Relaxed structures from a DFT study of Au on Si's site in Si3N4 (P63/m)

They can include metastable forms, forms that only their symmetry keeps from distorting, and reference structures, such as a clean host or a free molecule. Many lattices were held, and may come from another functional. Learned potentials proposed many of the starting structures, and made any amorphous part.

A supercell with the defect (1 Au, 96 N and 71 Si atoms, net moment 3 μB), relaxed in HSE06:
168
Lattice="0 -13.173 0 11.4082 -6.5865 0 -3.8027 6.5865 11.6245" pbc="T T T"
Au 11.052 -16.998 0.728
N 8.64 -15.36 0.725
Si 5.394 -14.689 0.724
Si 9.946 -14.215 0.723
N 5.214 -12.965 0.72
N 1.548 -11.198 0.727
N 8.993 -11.173 0.72
Si 7.397 -10.494 0.717
N 4.825 -8.769 0.728
N 7.601 -8.781 0.724
N 0.031 -8.486 0.722
Si 9.191 -8.102 0.726
Si 1.687 -8.013 0.729
Si 6.223 -7.742 0.729
N 8.97 -6.382 0.728
N 1.484 -6.306 0.732
N 5.142 -4.626 0.733
Si 3.576 -3.89 0.736
N 3.801 -2.18 0.729
N 1.014 -2.146 0.727
Si 2.424 -1.132 0.727
Si 7.808 -15.863 2.187
N 6.233 -15.14 2.173
N 2.405 -13.38 2.197
N 9.94 -13.337 2.199
Si 5.199 -12.023 2.175
Si 2.245 -11.655 2.214
Si 9.816 -11.609 2.183
N 3.833 -10.975 2.209
N 6.603 -11.013 2.163
Si 4.027 -9.262 2.187
N 2.449 -8.531 2.183
N 10.027 -8.543 2.186
N 6.183 -6.794 2.181
Si 8.902 -5.485 2.224
Si 1.389 -5.394 2.195
Si 5.979 -5.07 2.181
N 0.003 -4.367 2.179
N 2.778 -4.371 2.198
N 7.564 -4.396 2.174
Si 0.211 -2.648 2.182
N 10.302 -17.745 2.448
N 8.616 -15.35 3.631
Si 5.4 -14.693 3.631
Si 10.017 -14.329 3.631
N 5.219 -12.971 3.624
N 8.989 -11.173 3.634
Si 7.391 -10.506 3.617
N -0.01 -8.792 3.619
N 4.824 -8.76 3.639
N 7.59 -8.798 3.626
Si 1.585 -8.106 3.63
Si 9.179 -8.13 3.649
Si 6.226 -7.74 3.638
N 1.401 -6.376 3.627
N 5.165 -4.62 3.64
Si 3.591 -3.898 3.648
N 1.017 -2.164 3.639
N 3.808 -2.188 3.648
Si 2.426 -1.151 3.646
N 1.404 -11.185 3.66
Si -0.201 -10.526 3.711
N 8.911 -6.427 3.683
Si 5.184 -12.024 5.076
Si 2.222 -11.65 5.109
N 3.812 -10.976 5.099
N 6.59 -11.012 5.058
Si 4.014 -9.26 5.087
N 2.425 -8.555 5.081
N -1.41 -6.792 5.079
N 6.186 -6.793 5.089
Si 1.381 -5.433 5.086
Si 8.978 -5.442 5.108
Si -1.584 -5.063 5.076
Si 6.013 -5.068 5.086
N 0.006 -4.39 5.078
N 2.78 -4.41 5.091
N 7.604 -4.392 5.09
Si 0.211 -2.673 5.089
Si 7.816 -2.678 5.087
N -1.377 -1.975 5.095
N 6.231 -1.976 5.082
N 2.397 -0.202 5.098
N -1.014 2.151 5.156
N 8.624 -15.345 6.537
N 5.203 -12.977 6.52
N 8.991 -11.198 6.521
Si 7.4 -10.506 6.497
N 0 -8.786 6.54
N 4.819 -8.761 6.539
N 7.603 -8.787 6.531
Si 1.591 -8.112 6.536
Si 9.194 -8.111 6.548
Si -1.379 -7.742 6.532
Si 6.223 -7.743 6.538
N 1.408 -6.387 6.534
N 5.178 -4.615 6.536
Si 3.591 -3.914 6.541
N 1.016 -2.172 6.541
N 3.799 -2.199 6.545
Si 5.391 -1.526 6.532
Si 2.421 -1.154 6.546
N 1.384 -11.196 6.56
Si -0.207 -10.504 6.578
N 9.004 -6.388 6.563
N 6.594 -11.022 7.921
Si 5.178 -12.03 7.973
N 3.806 -10.978 7.998
Si 4.014 -9.265 7.988
N 2.43 -8.559 7.988
N -1.402 -6.79 7.98
N 6.192 -6.791 7.99
Si 1.382 -5.436 7.984
Si -1.58 -5.064 7.971
Si 6.016 -5.062 7.984
N 0.009 -4.39 7.975
N 2.786 -4.423 7.987
N 7.608 -4.389 7.993
Si 0.21 -2.673 7.993
Si 7.817 -2.673 7.988
N -1.379 -1.97 8.002
N 6.229 -1.977 7.983
N 2.383 -0.206 7.996
Si -2.424 1.153 8.005
Si 2.215 1.519 8.007
N -1.023 2.175 8.019
Si 7.404 -10.524 9.366
N 0.008 -8.775 9.437
N 4.814 -8.763 9.444
Si 1.598 -8.105 9.44
Si -1.376 -7.739 9.433
Si 6.214 -7.741 9.44
N 1.418 -6.383 9.437
N -2.399 -4.599 9.419
N 5.183 -4.587 9.428
Si 3.585 -3.919 9.436
N 1.022 -2.174 9.441
N 3.787 -2.212 9.447
Si 5.376 -1.544 9.429
Si 2.423 -1.154 9.445
N 5.111 0.159 9.398
N -2.785 4.423 9.438
N 7.595 -8.791 9.454
Si -2.219 -1.519 9.453
N -2.406 0.21 9.463
N 1.366 1.968 9.452
Si -0.209 2.688 9.454
N 6.499 -11.156 10.629
N 3.762 -10.983 10.911
Si 4.007 -9.276 10.889
N 2.431 -8.552 10.898
N -1.397 -6.794 10.881
N 6.136 -6.75 10.871
Si 1.396 -5.436 10.889
Si -1.558 -5.069 10.866
Si 6.012 -5.022 10.881
N 0.029 -4.388 10.866
N 2.8 -4.426 10.893
N 7.607 -4.367 10.895
Si 0.224 -2.676 10.893
Si 7.816 -2.648 10.895
N 6.224 -1.957 10.892
N -1.353 -1.944 10.898
N 2.381 -0.207 10.902
Si 5.101 1.102 10.857
Si -2.415 1.193 10.894
Si 2.178 1.516 10.909
N -1.025 2.216 10.9
